Relaxed structures from a DFT study of the coincidence interface of Al3Sc(111) with Ta-terminated WC-type TaN(0001)

They can include metastable forms and reference structures, such as a clean host or a free molecule. Learned potentials proposed many of the starting structures, and made any amorphous part.

A slab (Al45N36Sc15Ta48), relaxed in r2SCAN with the first 24 atoms held:
144
Lattice="8.6688 5.0049 0 -8.6688 5.0049 0 0 0 31.2916" pbc="T T F"
N 0 0 23.849
N -4.334 2.502 23.849
N -1.445 2.502 23.849
N 1.445 2.502 23.849
N 4.334 2.502 23.849
N -5.779 5.005 23.849
N -2.89 5.005 23.849
N 0 5.005 23.849
N 2.89 5.005 23.849
N 5.779 5.005 23.849
N -1.445 7.507 23.849
N 1.445 7.507 23.849
Ta -2.89 1.668 25.292
Ta 0 1.668 25.292
Ta 2.89 1.668 25.292
Ta -7.224 4.171 25.292
Ta -4.334 4.171 25.292
Ta -1.445 4.171 25.292
Ta 1.445 4.171 25.292
Ta 4.334 4.171 25.292
Ta 7.224 4.171 25.292
Ta -2.89 6.673 25.292
Ta 0 6.673 25.292
Ta 2.89 6.673 25.292
Al -2.874 1.717 4.57
Al 2.907 1.727 4.58
Al -7.234 4.193 4.578
Al -4.3 4.19 4.572
Al -1.451 4.189 4.575
Al 1.489 4.187 4.587
Al 4.331 4.192 4.58
Al 7.254 4.196 4.578
Al 0.01 6.741 4.587
Sc 0.015 1.699 4.722
Sc -2.877 6.706 4.725
Sc 2.905 6.706 4.727
Al -4.298 2.544 7.022
Al -1.451 2.545 7.02
Al 1.482 2.547 7.024
Al 4.324 2.554 7.029
Al -8.655 5.007 7.025
Al -2.873 5.013 7.013
Al 2.906 5.008 7.028
Al -1.413 7.555 7.032
Al 1.432 7.554 7.018
Sc -5.762 5.038 7.094
Sc 0.011 5.036 7.085
Sc 5.796 5.038 7.115
Al -1.43 0.866 9.445
Al 1.455 0.868 9.423
Al -5.761 3.368 9.41
Sc -2.871 3.375 9.405
Al 0.014 3.359 9.416
Al 5.798 3.378 9.45
Al -4.315 5.884 9.425
Al -1.436 5.88 9.419
Al 1.452 5.866 9.395
Al 4.359 5.871 9.43
Sc 0.014 8.372 9.445
Sc 2.91 3.376 9.46
Sc 2.825 6.69 11.738
Al -2.856 1.652 11.822
Sc 0.058 1.701 11.815
Al 2.916 1.725 11.8
Al -7.242 4.182 11.804
Al -4.316 4.176 11.772
Al -1.479 4.16 11.796
Al 1.464 4.185 11.799
Sc -2.883 6.685 11.822
Al -0.02 6.725 11.804
Al 4.368 4.248 11.928
Al 7.216 4.214 11.871
Sc -0.03 5.005 14.082
Sc -5.784 5.062 14.095
Sc 4.341 7.434 14.189
Al -1.463 2.472 14.279
Al 1.511 2.568 14.269
Al 4.315 2.565 14.28
Al -2.914 4.944 14.276
Al 2.858 4.977 14.287
Al 5.842 4.985 14.312
Al -1.417 7.549 14.275
Al 1.382 7.521 14.279
Al -0.011 9.978 14.282
Ta 0.026 1.667 16.574
Ta 2.903 1.687 16.604
Ta -1.466 4.148 16.585
Ta -4.333 4.17 16.611
Ta 1.439 4.176 16.609
Ta 4.336 4.197 16.587
Ta -2.892 6.671 16.573
Ta -0.019 6.671 16.605
Ta 2.853 6.668 16.599
Ta 5.797 6.662 16.61
Ta -1.434 9.173 16.609
Ta 1.45 9.167 16.595
N 0.003 0.005 18.067
N -1.436 2.496 18.068
N 1.443 2.502 18.069
N 4.342 2.506 18.064
N -5.782 5.007 18.066
N -2.889 5.012 18.064
N -0.008 5.001 18.063
N 2.89 5.007 18.072
N 5.782 5.001 18.075
N -1.452 7.506 18.071
N 1.44 7.507 18.075
N 4.331 7.501 18.067
Ta -2.889 1.669 19.506
Ta 0 1.668 19.5
Ta 2.89 1.668 19.503
Ta -7.224 4.172 19.504
Ta -4.334 4.171 19.504
Ta -1.445 4.171 19.501
Ta 1.443 4.17 19.505
Ta 4.335 4.17 19.503
Ta 7.224 4.17 19.506
Ta -2.89 6.674 19.499
Ta -0.002 6.672 19.505
Ta 2.89 6.673 19.504
N 0 0.001 20.957
N -4.335 2.502 20.957
N -1.444 2.502 20.956
N 1.444 2.502 20.955
N 4.335 2.503 20.956
N -5.78 5.006 20.956
N -2.889 5.006 20.955
N -0.001 5.004 20.956
N 2.89 5.004 20.957
N 5.779 5.004 20.957
N -1.446 7.507 20.957
N 1.444 7.507 20.956
Ta -2.889 1.668 22.41
Ta 0 1.668 22.41
Ta 2.89 1.668 22.41
Ta -7.224 4.171 22.41
Ta -4.334 4.171 22.41
Ta -1.445 4.171 22.409
Ta 1.445 4.171 22.41
Ta 4.334 4.171 22.41
Ta 7.224 4.171 22.411
Ta -2.89 6.673 22.41
Ta 0 6.673 22.41
Ta 2.889 6.673 22.41

A slab (Al33N36Sc11Ta48), relaxed in r2SCAN with the first 24 atoms held:
128
Lattice="8.6688 5.0049 0 -8.6688 5.0049 0 0 0 31.2916" pbc="T T F"
N -4.327 2.505 23.849
N -1.438 2.505 23.849
N 1.452 2.505 23.849
N -8.662 5.008 23.849
N -5.772 5.008 23.849
N -2.883 5.008 23.849
N 0.007 5.008 23.849
N 2.897 5.008 23.849
N 5.786 5.008 23.849
N -4.327 7.51 23.849
N -1.438 7.51 23.849
N 1.452 7.51 23.849
Ta -2.883 1.671 25.292
Ta 0.007 1.671 25.292
Ta -7.217 4.173 25.292
Ta -4.327 4.173 25.292
Ta -1.438 4.173 25.292
Ta 1.452 4.173 25.292
Ta 4.341 4.173 25.292
Ta -5.772 6.676 25.292
Ta -2.883 6.676 25.292
Ta 0.007 6.676 25.292
Ta 2.897 6.676 25.292
Ta -1.438 9.178 25.292
Al 0.006 0.004 6.984
Al -1.44 2.51 6.986
Al 4.344 2.51 6.986
Al -5.771 5.009 6.984
Al -2.881 5.005 6.973
Al -0.051 4.974 6.977
Al 2.955 4.974 6.977
Al 5.784 5.005 6.973
Al 1.452 7.588 6.967
Sc -4.324 2.509 7.118
Sc -1.442 7.514 7.118
Sc 1.452 2.505 7.163
Al -5.789 3.363 9.411
Al -2.86 3.355 9.429
Al 5.764 3.355 9.429
Al -1.453 5.824 9.413
Sc 1.452 5.833 9.365
Al 4.357 5.824 9.413
Al 0.024 8.368 9.411
Al -0.017 3.35 9.457
Al 2.92 3.35 9.457
Al -7.217 5.82 9.457
Sc -1.427 0.844 9.567
Sc -4.338 5.849 9.567
Al 0.032 6.644 11.697
Al 2.872 6.644 11.697
Sc -1.476 4.201 11.834
Sc 4.379 4.201 11.834
Sc 1.452 9.162 11.833
Al -2.856 1.666 11.902
Al -4.367 4.184 11.89
Al 1.452 4.163 11.872
Al -2.909 6.671 11.902
Al -1.398 9.189 11.89
Al 0.045 1.729 12.015
Al 2.859 1.729 12.015
Sc -1.249 7.392 14.116
Sc 4.153 7.392 14.116
Al 0.032 0.074 14.283
Al -1.366 2.524 14.29
Al 4.27 2.524 14.29
Al -2.954 4.989 14.288
Al 5.858 4.989 14.288
Al -5.798 5.079 14.283
Ta -1.434 4.197 16.547
Ta 4.338 4.197 16.547
Ta 1.452 9.146 16.537
Ta -2.89 1.67 16.595
Ta 0.02 1.691 16.601
Ta 2.884 1.691 16.601
Ta -4.352 4.164 16.599
Ta 1.452 4.178 16.592
Ta -2.875 6.675 16.595
Ta -1.414 9.169 16.599
Ta 0.026 6.657 16.681
Ta 2.878 6.657 16.681
N -4.33 2.501 18.083
N -1.433 2.515 18.056
N 1.452 2.522 18.079
N 4.337 2.515 18.056
N -8.652 5.005 18.059
N -5.782 5.005 18.059
N -2.881 5.009 18.064
N 0.016 4.997 18.083
N 2.888 4.997 18.083
N 5.785 5.009 18.064
N -1.435 7.506 18.083
N 1.452 7.504 18.106
Ta -2.879 1.671 19.499
Ta 0.007 1.671 19.496
Ta -7.217 4.177 19.497
Ta -4.328 4.176 19.499
Ta -1.44 4.172 19.494
Ta 1.452 4.169 19.509
Ta 4.344 4.172 19.494
Ta 7.231 4.176 19.499
Ta -5.772 6.676 19.496
Ta -2.886 6.676 19.499
Ta 0.004 6.675 19.523
Ta 2.9 6.675 19.523
N 0.008 0.003 20.954
N -4.324 2.507 20.961
N -1.437 2.506 20.954
N 1.452 2.503 20.956
N 4.341 2.506 20.954
N -5.773 5.008 20.954
N -2.883 5.008 20.954
N 0.005 5.003 20.961
N 2.899 5.003 20.961
N 5.787 5.008 20.954
N -1.442 7.512 20.961
N 1.452 7.514 20.964
Ta -2.882 1.671 22.409
Ta 0.007 1.671 22.408
Ta -7.217 4.175 22.41
Ta -4.327 4.174 22.409
Ta -1.438 4.173 22.409
Ta 1.452 4.172 22.412
Ta 4.342 4.173 22.409
Ta 7.231 4.174 22.409
Ta -5.772 6.676 22.408
Ta -2.883 6.676 22.409
Ta 0.006 6.676 22.414
Ta 2.897 6.676 22.414

A slab (Al36N36Sc12Ta48), relaxed in r2SCAN with the first 24 atoms held:
132
Lattice="8.6688 5.0049 0 -8.6688 5.0049 0 0 0 31.2916" pbc="T T F"
N 0.003 0.004 23.849
N -4.331 2.507 23.849
N -1.441 2.507 23.849
N 1.448 2.507 23.849
N 4.338 2.507 23.849
N -5.776 5.009 23.849
N -2.886 5.009 23.849
N 0.003 5.009 23.849
N 2.893 5.009 23.849
N 5.783 5.009 23.849
N -1.441 7.512 23.849
N 1.448 7.512 23.849
Ta -2.886 1.673 25.292
Ta 0.003 1.673 25.292
Ta 2.893 1.673 25.292
Ta -7.221 4.175 25.292
Ta -4.331 4.175 25.292
Ta -1.441 4.175 25.292
Ta 1.448 4.175 25.292
Ta 4.338 4.175 25.292
Ta 7.227 4.175 25.292
Ta -2.886 6.677 25.292
Ta 0.003 6.677 25.292
Ta 2.893 6.677 25.292
Al -1.441 0.871 6.928
Al -2.858 3.325 6.928
Al -0.025 3.325 6.928
Al 2.921 3.325 6.928
Al 5.754 3.325 6.928
Al -4.331 5.876 6.928
Al 1.448 5.876 6.928
Al 0.031 8.33 6.928
Al 2.865 8.33 6.928
Sc 1.448 0.838 7.084
Sc -1.441 5.843 7.084
Sc 4.338 5.843 7.084
Al -2.861 1.687 9.383
Al -0.022 1.687 9.383
Al 2.919 1.687 9.383
Al -1.441 4.145 9.383
Al 4.338 4.145 9.383
Sc -4.331 4.175 9.442
Sc 1.448 4.175 9.442
Sc 7.227 4.175 9.442
Al -2.912 6.692 9.383
Al 0.029 6.692 9.383
Al 2.867 6.692 9.383
Al 1.448 9.15 9.383
Al -4.331 2.517 11.773
Sc -1.441 2.507 11.802
Al 1.448 2.517 11.773
Sc 4.338 2.507 11.802
Al -5.767 5.004 11.773
Al -2.896 5.004 11.773
Al 0.013 5.004 11.773
Al 2.884 5.004 11.773
Al 5.792 5.004 11.773
Al 8.663 5.004 11.773
Al -1.441 7.522 11.773
Sc 1.448 7.512 11.802
Sc 1.448 0.838 14.071
Sc -1.441 5.843 14.071
Sc 4.338 5.843 14.071
Al -1.441 0.877 14.29
Al -2.853 3.322 14.29
Al -0.03 3.322 14.29
Al 2.926 3.322 14.29
Al 5.749 3.322 14.29
Al -4.331 5.882 14.29
Al 1.448 5.882 14.29
Al 0.037 8.327 14.29
Al 2.86 8.327 14.29
Ta -4.331 4.175 16.546
Ta 1.448 4.175 16.546
Ta 7.227 4.175 16.546
Ta -2.883 1.675 16.617
Ta 0 1.675 16.617
Ta 2.897 1.675 16.617
Ta -7.221 4.171 16.617
Ta -1.441 4.171 16.617
Ta 4.338 4.171 16.617
Ta -2.89 6.68 16.617
Ta 0.007 6.68 16.617
Ta 2.889 6.68 16.617
N -4.331 2.514 18.062
N -1.441 2.507 18.078
N 1.448 2.514 18.062
N 4.338 2.507 18.078
N -5.769 5.005 18.062
N -2.893 5.005 18.062
N 0.01 5.005 18.062
N 2.886 5.005 18.062
N 5.789 5.005 18.062
N 8.666 5.005 18.062
N -1.441 7.519 18.062
N 1.448 7.512 18.078
Ta -2.886 1.673 19.505
Ta 0.003 1.673 19.505
Ta 2.893 1.673 19.505
Ta -7.221 4.175 19.505
Ta -4.331 4.175 19.497
Ta -1.441 4.175 19.505
Ta 1.448 4.175 19.497
Ta 4.338 4.175 19.505
Ta 7.227 4.175 19.497
Ta -2.887 6.678 19.505
Ta 0.004 6.678 19.505
Ta 2.893 6.678 19.505
N 0.002 0.004 20.955
N -4.331 2.508 20.955
N -1.441 2.507 20.957
N 1.448 2.508 20.955
N 4.338 2.507 20.957
N -5.775 5.008 20.955
N -2.888 5.008 20.955
N 0.005 5.008 20.955
N 2.892 5.008 20.955
N 5.784 5.008 20.955
N -1.441 7.513 20.955
N 1.448 7.512 20.957
Ta -2.886 1.672 22.411
Ta 0.003 1.672 22.411
Ta 2.893 1.672 22.411
Ta -7.221 4.175 22.411
Ta -4.331 4.175 22.409
Ta -1.441 4.175 22.411
Ta 1.448 4.175 22.409
Ta 4.338 4.175 22.411
Ta 7.227 4.175 22.409
Ta -2.886 6.677 22.411
Ta 0.003 6.677 22.411
Ta 2.893 6.677 22.411

A slab (Al36N36Sc12Ta48), relaxed in r2SCAN with the first 24 atoms held:
132
Lattice="8.6688 5.0049 0 -8.6688 5.0049 0 0 0 31.2916" pbc="T T F"
N 0.001 0.004 23.849
N -4.334 2.506 23.849
N -1.444 2.506 23.849
N 1.445 2.506 23.849
N 4.335 2.506 23.849
N -5.779 5.008 23.849
N -2.889 5.008 23.849
N 0.001 5.008 23.849
N 2.89 5.008 23.849
N 5.78 5.008 23.849
N -1.444 7.511 23.849
N 1.445 7.511 23.849
Ta -1.444 0.838 25.292
Ta 1.445 0.838 25.292
Ta -5.779 3.34 25.292
Ta -2.889 3.34 25.292
Ta 0.001 3.34 25.292
Ta 2.89 3.34 25.292
Ta 5.78 3.34 25.292
Ta -4.334 5.843 25.292
Ta -1.444 5.843 25.292
Ta 1.445 5.843 25.292
Ta 4.335 5.843 25.292
Ta 0.001 8.345 25.292
Al -1.444 2.539 6.928
Al 4.335 2.539 6.928
Al -8.64 4.992 6.928
Al -5.807 4.992 6.928
Al -2.861 4.992 6.928
Al -0.028 4.992 6.928
Al 2.919 4.992 6.928
Al 5.751 4.992 6.928
Al 1.445 7.544 6.928
Sc -4.334 2.506 7.069
Sc 1.445 2.506 7.069
Sc -1.444 7.511 7.069
Sc -1.444 0.838 9.434
Al -5.803 3.354 9.377
Al -2.865 3.354 9.377
Al -0.024 3.354 9.377
Al 2.914 3.354 9.377
Al 5.756 3.354 9.377
Al -7.223 5.815 9.377
Sc -4.334 5.843 9.434
Al -1.444 5.815 9.377
Sc 1.445 5.843 9.434
Al 4.335 5.815 9.377
Al 0.025 8.359 9.377
Al -2.875 1.664 11.77
Al -0.013 1.664 11.77
Sc -7.223 4.174 11.802
Al -4.334 4.191 11.77
Sc -1.444 4.174 11.802
Al 1.445 4.191 11.77
Sc 4.335 4.174 11.802
Al 7.225 4.191 11.77
Al -5.765 6.669 11.77
Al -2.903 6.669 11.77
Al 0.015 6.669 11.77
Al 2.876 6.669 11.77
Sc -4.334 2.506 14.065
Sc 1.445 2.506 14.065
Sc -1.444 7.511 14.065
Al -1.444 2.538 14.28
Al 4.335 2.538 14.28
Al -8.641 4.993 14.28
Al -5.806 4.993 14.28
Al -2.862 4.993 14.28
Al -0.027 4.993 14.28
Al 2.918 4.993 14.28
Al 5.752 4.993 14.28
Al 1.445 7.542 14.28
Ta -1.444 0.838 16.534
Ta -4.334 5.843 16.534
Ta 1.445 5.843 16.534
Ta 1.445 0.837 16.619
Ta -5.779 3.341 16.619
Ta -2.888 3.341 16.619
Ta 0 3.341 16.619
Ta 2.891 3.341 16.619
Ta 5.779 3.341 16.619
Ta -1.444 5.842 16.619
Ta 4.335 5.842 16.619
Ta 0.001 8.346 16.619
N -0.004 0.006 18.065
N -4.334 2.506 18.081
N -1.444 2.501 18.065
N 1.445 2.506 18.081
N -5.774 5.011 18.065
N -2.893 5.011 18.065
N 0.005 5.011 18.065
N 2.886 5.011 18.065
N 5.784 5.011 18.065
N -4.334 7.506 18.065
N -1.444 7.511 18.081
N 1.445 7.506 18.065
Ta -1.444 0.838 19.496
Ta 1.445 0.838 19.505
Ta -5.778 3.34 19.505
Ta -2.889 3.34 19.505
Ta 0.001 3.34 19.505
Ta 2.89 3.34 19.505
Ta 5.78 3.34 19.505
Ta -4.334 5.843 19.496
Ta -1.444 5.843 19.505
Ta 1.445 5.843 19.496
Ta 4.335 5.843 19.505
Ta 0 8.345 19.505
N -0.001 0.004 20.957
N -4.334 2.506 20.959
N -1.444 2.504 20.957
N 1.445 2.506 20.959
N 4.335 2.504 20.957
N -5.777 5.009 20.957
N -2.891 5.009 20.957
N 0.002 5.009 20.957
N 2.889 5.009 20.957
N 5.781 5.009 20.957
N -1.444 7.511 20.959
N 1.445 7.509 20.957
Ta -1.444 0.838 22.409
Ta 1.445 0.837 22.41
Ta -5.779 3.34 22.41
Ta -2.889 3.34 22.41
Ta 0 3.34 22.41
Ta 2.89 3.34 22.41
Ta 5.78 3.34 22.41
Ta -4.334 5.843 22.409
Ta -1.444 5.842 22.41
Ta 1.445 5.843 22.409
Ta 4.335 5.842 22.41
Ta 0.001 8.345 22.41

A slab (Al39N36Sc13Ta48), relaxed in r2SCAN with the first 24 atoms held:
136
Lattice="8.6688 5.0049 0 -8.6688 5.0049 0 0 0 31.2916" pbc="T T F"
N 0.003 0.004 23.849
N -4.331 2.507 23.849
N -1.441 2.507 23.849
N 1.448 2.507 23.849
N 4.338 2.507 23.849
N -5.776 5.009 23.849
N -2.886 5.009 23.849
N 0.003 5.009 23.849
N 2.893 5.009 23.849
N 5.783 5.009 23.849
N -1.441 7.512 23.849
N 1.448 7.512 23.849
Ta -2.886 1.673 25.292
Ta 0.003 1.673 25.292
Ta 2.893 1.673 25.292
Ta -7.221 4.175 25.292
Ta -4.331 4.175 25.292
Ta -1.441 4.175 25.292
Ta 1.448 4.175 25.292
Ta 4.338 4.175 25.292
Ta 7.227 4.175 25.292
Ta -2.886 6.677 25.292
Ta 0.003 6.677 25.292
Ta 2.893 6.677 25.292
Al 1.268 0.888 5.231
Al 2.765 3.438 5.247
Al 5.599 3.443 5.203
Al -1.585 5.871 5.191
Al 2.722 8.405 5.242
Al -3.021 3.404 5.261
Sc 1.304 5.901 5.419
Al 4.191 5.896 5.431
Sc 7.071 5.914 5.446
Al -0.171 8.409 5.354
Al -0.131 3.399 5.464
Sc -4.508 5.915 5.515
Al -2.728 6.934 7.412
Al 2.381 1.961 7.487
Al -4.48 3.914 7.503
Al -0.108 6.766 7.694
Al 7.105 4.308 7.81
Al 2.748 6.659 7.799
Al 5.623 6.662 7.842
Al -0.245 1.781 7.867
Sc -7.28 4.328 7.939
Al 1.219 4.317 7.892
Sc -1.712 4.312 8.076
Sc 4.165 4.06 8.211
Al -4.471 6.041 9.189
Sc -1.703 7.474 9.988
Al 1.185 7.476 9.971
Sc -4.495 2.673 10.093
Sc 1.434 2.513 10.213
Al -1.557 2.44 10.336
Al 8.433 5.077 10.274
Al 0.006 5.064 10.485
Al 5.609 5.133 10.461
Al -6.324 4.871 10.802
Al -2.617 4.943 10.811
Al 2.791 5.075 10.785
Sc -4.29 7.486 11.813
Al 2.159 7.362 12.281
Al -1.538 9.039 12.405
Al -4.4 4.197 12.505
Sc 4.4 5.874 13.518
Sc -7.188 5.743 13.598
Sc -1.512 5.947 13.607
Al 0.008 3.334 14.249
Al 2.841 3.335 14.24
Al -1.414 0.886 14.304
Al 1.451 5.813 14.331
Al 0.115 8.275 14.34
Al -2.754 3.313 14.366
Al 5.648 3.329 14.408
Al -4.36 5.949 14.415
Al 2.909 8.322 14.523
Ta 0.012 1.668 16.575
Ta 2.867 1.676 16.601
Ta -7.23 4.193 16.605
Ta -4.306 4.187 16.639
Ta -1.425 4.19 16.592
Ta 1.451 4.166 16.588
Ta 4.308 4.188 16.603
Ta 7.219 4.169 16.602
Ta -2.867 6.666 16.614
Ta 0.003 6.671 16.588
Ta 2.904 6.658 16.624
Ta 5.77 6.664 16.577
N -1.441 2.506 18.046
N -0.004 0.007 18.062
N -4.323 2.507 18.071
N 1.441 2.511 18.065
N 4.336 2.508 18.061
N -5.774 5.011 18.072
N -2.877 5.009 18.08
N 0.009 5.008 18.064
N 2.885 5.003 18.077
N 5.782 5.006 18.06
N -1.44 7.51 18.068
N 1.448 7.511 18.066
Ta -2.884 1.671 19.499
Ta 0.001 1.672 19.496
Ta 2.892 1.673 19.503
Ta -7.222 4.174 19.504
Ta -4.33 4.175 19.51
Ta -1.439 4.173 19.501
Ta 1.446 4.174 19.503
Ta 4.337 4.174 19.504
Ta 7.226 4.175 19.5
Ta -2.887 6.678 19.507
Ta 0.004 6.678 19.502
Ta 2.893 6.678 19.508
N 0.002 0.005 20.953
N -4.33 2.506 20.956
N -1.441 2.506 20.951
N 1.446 2.506 20.953
N 4.337 2.507 20.955
N -5.777 5.009 20.956
N -2.885 5.009 20.957
N 0.003 5.009 20.954
N 2.892 5.009 20.956
N 5.783 5.009 20.953
N -1.441 7.512 20.955
N 1.448 7.512 20.955
Ta -2.886 1.672 22.41
Ta 0.003 1.672 22.409
Ta 2.892 1.673 22.411
Ta -7.221 4.175 22.411
Ta -4.331 4.175 22.412
Ta -1.441 4.175 22.41
Ta 1.448 4.175 22.411
Ta 4.338 4.175 22.411
Ta 7.227 4.175 22.41
Ta -2.886 6.678 22.412
Ta 0.003 6.677 22.411
Ta 2.893 6.677 22.412

A slab (Al36N36Sc12Ta48), relaxed in r2SCAN with the first 24 atoms held:
132
Lattice="8.6688 5.0049 0 -8.6688 5.0049 0 0 0 31.2916" pbc="T T F"
N 0.004 0.003 23.849
N -4.331 2.505 23.849
N -1.441 2.505 23.849
N 1.448 2.505 23.849
N 4.338 2.505 23.849
N -5.776 5.008 23.849
N -2.886 5.008 23.849
N 0.004 5.008 23.849
N 2.893 5.008 23.849
N 5.783 5.008 23.849
N -1.441 7.51 23.849
N 1.448 7.51 23.849
Ta -2.886 1.671 25.292
Ta 0.004 1.671 25.292
Ta 2.893 1.671 25.292
Ta -7.22 4.173 25.292
Ta -4.331 4.173 25.292
Ta -1.441 4.173 25.292
Ta 1.448 4.173 25.292
Ta 4.338 4.173 25.292
Ta 7.228 4.173 25.292
Ta -2.886 6.676 25.292
Ta 0.004 6.676 25.292
Ta 2.893 6.676 25.292
Al -4.331 2.523 6.948
Al 1.448 2.523 6.948
Al -5.76 4.998 6.948
Al -2.902 4.998 6.948
Al 0.02 4.998 6.948
Al 2.877 4.998 6.948
Al 5.799 4.998 6.948
Al 8.657 4.998 6.948
Al -1.441 7.528 6.948
Sc -1.441 2.505 7.106
Sc 4.338 2.505 7.106
Sc 1.448 7.51 7.106
Al -5.747 3.356 9.402
Al -2.914 3.356 9.402
Al 0.032 3.356 9.402
Al 2.865 3.356 9.402
Al 5.811 3.356 9.402
Al -4.331 5.809 9.402
Al 1.448 5.809 9.402
Al 7.228 5.809 9.402
Al -0.025 8.361 9.402
Sc 1.448 0.837 9.484
Sc -1.441 5.842 9.484
Sc 4.338 5.842 9.484
Al 0.023 1.66 11.803
Al 2.874 1.66 11.803
Al -7.22 4.196 11.803
Sc -4.331 4.173 11.846
Al -1.441 4.196 11.803
Sc 1.448 4.173 11.846
Al 4.338 4.196 11.803
Sc 7.228 4.173 11.846
Al -2.867 6.665 11.803
Al -0.016 6.665 11.803
Al 2.913 6.665 11.803
Al 5.763 6.665 11.803
Sc -1.441 2.505 14.097
Sc 4.338 2.505 14.097
Sc 1.448 7.51 14.097
Al 0.057 0.034 14.282
Al 1.448 2.443 14.282
Al -5.829 5.039 14.282
Al -2.832 5.039 14.282
Al -0.05 5.039 14.282
Al 2.947 5.039 14.282
Al 5.729 5.039 14.282
Al -1.441 7.448 14.282
Al 4.338 7.448 14.282
Ta -2.888 1.67 16.611
Ta 0.005 1.67 16.611
Ta 2.892 1.67 16.611
Ta -7.22 4.175 16.611
Ta -4.331 4.173 16.561
Ta -1.441 4.175 16.611
Ta 1.448 4.173 16.561
Ta 4.338 4.175 16.611
Ta 7.228 4.173 16.561
Ta -2.884 6.675 16.611
Ta 0.002 6.675 16.611
Ta 2.895 6.675 16.611
N -4.331 2.512 18.067
N -1.441 2.505 18.073
N 1.448 2.512 18.067
N 4.338 2.505 18.073
N -5.769 5.004 18.067
N -2.892 5.004 18.067
N 0.01 5.004 18.067
N 2.887 5.004 18.067
N 5.789 5.004 18.067
N 8.666 5.004 18.067
N -1.441 7.517 18.067
N 1.448 7.51 18.073
Ta -2.886 1.671 19.505
Ta 0.003 1.671 19.505
Ta 2.893 1.671 19.505
Ta -7.22 4.173 19.505
Ta -4.331 4.173 19.499
Ta -1.441 4.173 19.505
Ta 1.448 4.173 19.499
Ta 4.338 4.173 19.505
Ta 7.228 4.173 19.499
Ta -2.886 6.676 19.505
Ta 0.004 6.676 19.505
Ta 2.893 6.676 19.505
N 0.003 0.002 20.956
N -4.331 2.506 20.956
N -1.441 2.505 20.957
N 1.448 2.506 20.956
N 4.338 2.505 20.957
N -5.775 5.007 20.956
N -2.887 5.007 20.956
N 0.005 5.007 20.956
N 2.892 5.007 20.956
N 5.784 5.007 20.956
N -1.441 7.511 20.956
N 1.448 7.51 20.957
Ta -2.886 1.671 22.41
Ta 0.004 1.671 22.41
Ta 2.893 1.671 22.41
Ta -7.22 4.173 22.41
Ta -4.331 4.173 22.41
Ta -1.441 4.173 22.41
Ta 1.448 4.173 22.41
Ta 4.338 4.173 22.41
Ta 7.228 4.173 22.41
Ta -2.886 6.676 22.41
Ta 0.004 6.676 22.41
Ta 2.893 6.676 22.41
